Relaxed structures from a DFT study of WF6 adsorbed on a free sheet of graphene

They can include metastable forms and reference structures, such as a clean host or a free molecule. Learned potentials proposed many of the starting structures, and made any amorphous part.

A slab (C50F6W), relaxed in r2SCAN+rVV10 with the first atom held:
57
Lattice="12.2736 0 0 -6.1368 10.6293 0 0 0 21" pbc="T T F"
C 0 0 5.001
C 2.455 0 4.992
C 4.91 0 4.989
C 7.365 0 4.989
C 9.819 0 4.992
C 0 1.417 4.991
C 2.455 1.417 4.988
C 4.91 1.417 4.988
C 7.365 1.417 4.988
C 9.82 1.417 4.989
C -1.227 2.126 4.987
C 1.228 2.126 4.987
C 3.682 2.125 4.987
C 6.137 2.126 4.988
C 8.592 2.125 4.988
C -1.227 3.543 4.984
C 1.228 3.543 4.983
C 3.682 3.543 4.987
C 6.137 3.543 4.988
C 8.592 3.543 4.987
C -2.454 4.251 4.986
C 0 4.251 4.982
C 2.455 4.251 4.985
C 4.91 4.251 4.988
C 7.365 4.251 4.988
C -2.454 5.669 4.987
C 0.001 5.668 4.984
C 2.455 5.668 4.986
C 4.91 5.669 4.99
C 7.365 5.669 4.99
C -3.682 6.377 4.99
C -1.227 6.377 4.986
C 1.228 6.377 4.986
C 3.682 6.377 4.99
C 6.137 6.378 4.993
C -3.682 7.795 4.993
C -1.227 7.794 4.988
C 1.228 7.794 4.988
C 3.683 7.795 4.993
C 6.137 7.795 4.997
C -4.909 8.504 4.997
C -2.454 8.503 4.991
C 0 8.503 4.988
C 2.455 8.503 4.991
C 4.91 8.504 4.997
C -4.909 9.921 4.998
C -2.455 9.921 4.99
C 0 9.92 4.988
C 2.456 9.921 4.99
C 4.91 9.921 4.998
F 1.298 0.648 7.928
F 10.964 0.679 7.922
F 0.021 2.922 7.908
W 0.001 1.425 8.996
F 1.317 2.172 10.047
F 10.972 2.206 10.04
F 6.115 10.552 10.064

A slab (C50F6W), relaxed in r2SCAN+rVV10 with the first atom held:
57
Lattice="12.2736 0 0 -6.1368 10.6293 0 0 0 21" pbc="T T F"
C 0 0 5.001
C 2.454 0 5.016
C 4.909 0 5.023
C 7.364 -0.001 5.022
C 9.819 0 5.012
C 0 1.417 4.989
C 2.454 1.417 5.009
C 4.909 1.417 5.022
C 7.364 1.417 5.021
C 9.819 1.417 5.005
C -1.227 2.125 4.99
C 1.227 2.126 4.993
C 3.681 2.125 5.017
C 6.137 2.125 5.023
C 8.592 2.125 5.014
C -1.227 3.542 4.993
C 1.227 3.542 4.995
C 3.682 3.543 5.017
C 6.137 3.542 5.023
C 8.592 3.542 5.015
C -2.454 4.251 5.008
C 0 4.251 4.994
C 2.454 4.251 5.01
C 4.909 4.251 5.022
C 7.364 4.251 5.021
C -2.454 5.668 5.015
C 0 5.668 5.009
C 2.454 5.668 5.017
C 4.909 5.668 5.022
C 7.364 5.668 5.022
C -3.682 6.377 5.021
C -1.227 6.377 5.016
C 1.227 6.377 5.017
C 3.682 6.377 5.022
C 6.137 6.377 5.022
C -3.682 7.794 5.022
C -1.227 7.794 5.022
C 1.227 7.794 5.022
C 3.682 7.794 5.021
C 6.137 7.794 5.02
C -4.91 8.503 5.019
C -2.455 8.503 5.023
C 0 8.503 5.023
C 2.454 8.503 5.022
C 4.909 8.503 5.018
C -4.91 9.921 5.012
C -2.455 9.92 5.022
C 0 9.92 5.024
C 2.455 9.92 5.02
C 4.91 9.92 5.01
F 0.661 1.466 8.003
F -1.576 2.811 7.998
F 0.708 4.075 8.001
W -0.071 2.785 9.075
F -0.852 1.492 10.13
F 1.437 2.758 10.133
F -0.804 4.108 10.128

A slab (C50F6W), relaxed in r2SCAN+rVV10 with the first atom held:
57
Lattice="12.2736 0 0 -6.1368 10.6293 0 0 0 21" pbc="T T F"
C 0 0 5.001
C 2.455 0 4.989
C 4.91 0 4.976
C 7.365 0 4.971
C 9.819 0 4.978
C 0 1.417 4.985
C 2.455 1.417 4.984
C 4.91 1.417 4.974
C 7.365 1.417 4.967
C 9.819 1.417 4.97
C -1.227 2.126 4.971
C 1.227 2.126 4.98
C 3.682 2.126 4.976
C 6.137 2.126 4.968
C 8.592 2.126 4.963
C -1.227 3.543 4.962
C 1.227 3.543 4.969
C 3.682 3.543 4.972
C 6.137 3.543 4.967
C 8.592 3.543 4.96
C -2.455 4.251 4.96
C 0 4.251 4.964
C 2.454 4.251 4.97
C 4.91 4.251 4.97
C 7.365 4.251 4.965
C -2.454 5.668 4.965
C 0 5.668 4.965
C 2.455 5.669 4.97
C 4.91 5.669 4.974
C 7.365 5.669 4.971
C -3.682 6.377 4.972
C -1.227 6.377 4.967
C 1.227 6.377 4.969
C 3.682 6.377 4.974
C 6.137 6.377 4.977
C -3.682 7.794 4.981
C -1.227 7.794 4.972
C 1.228 7.794 4.971
C 3.682 7.795 4.979
C 6.137 7.795 4.987
C -4.909 8.503 4.99
C -2.455 8.503 4.979
C 0 8.503 4.971
C 2.455 8.503 4.976
C 4.91 8.504 4.987
C -4.91 9.921 4.997
C -2.455 9.92 4.982
C 0 9.92 4.972
C 2.455 9.921 4.975
C 4.91 9.921 4.99
F 11.025 0.639 7.907
F 0.03 2.913 7.902
F 9.695 2.883 7.892
W 11.004 2.15 8.976
F 0.043 1.414 10.04
F 9.699 1.383 10.029
F -1.293 3.665 10.025

A slab (C50F6W), relaxed in r2SCAN+rVV10 with the first atom held:
57
Lattice="12.2736 0 0 -6.1368 10.6293 0 0 0 21" pbc="T T F"
C 0 0 5.001
C 2.455 0 5.016
C 4.91 0 5.024
C 7.365 0 5.019
C 9.819 0 5.005
C 0 1.417 4.998
C 2.455 1.417 5.014
C 4.91 1.417 5.023
C 7.365 1.417 5.016
C 9.819 1.417 5
C -1.227 2.126 4.996
C 1.227 2.126 5.005
C 3.682 2.126 5.02
C 6.137 2.126 5.021
C 8.592 2.126 5.006
C -1.227 3.543 5.001
C 1.227 3.543 5.008
C 3.682 3.543 5.021
C 6.137 3.543 5.021
C 8.592 3.543 5.008
C -2.455 4.251 5.007
C 0 4.251 5.007
C 2.454 4.251 5.018
C 4.91 4.252 5.024
C 7.365 4.251 5.017
C -2.454 5.668 5.016
C 0 5.668 5.017
C 2.455 5.669 5.021
C 4.91 5.669 5.023
C 7.365 5.669 5.02
C -3.682 6.377 5.02
C -1.227 6.377 5.019
C 1.228 6.377 5.021
C 3.682 6.378 5.023
C 6.137 6.378 5.022
C -3.682 7.795 5.021
C -1.227 7.795 5.024
C 1.228 7.795 5.024
C 3.682 7.795 5.02
C 6.137 7.795 5.018
C -4.909 8.504 5.017
C -2.455 8.503 5.023
C 0 8.503 5.025
C 2.455 8.504 5.02
C 4.91 8.504 5.014
C -4.91 9.921 5.011
C -2.455 9.921 5.022
C 0.001 9.921 5.024
C 2.456 9.921 5.015
C 4.91 9.921 5.004
F 11.045 0.638 7.924
F 0.061 2.905 7.931
F 9.726 2.89 7.923
W 11.032 2.143 9.002
F 0.068 1.395 10.061
F 9.724 1.378 10.052
F -1.255 3.653 10.059
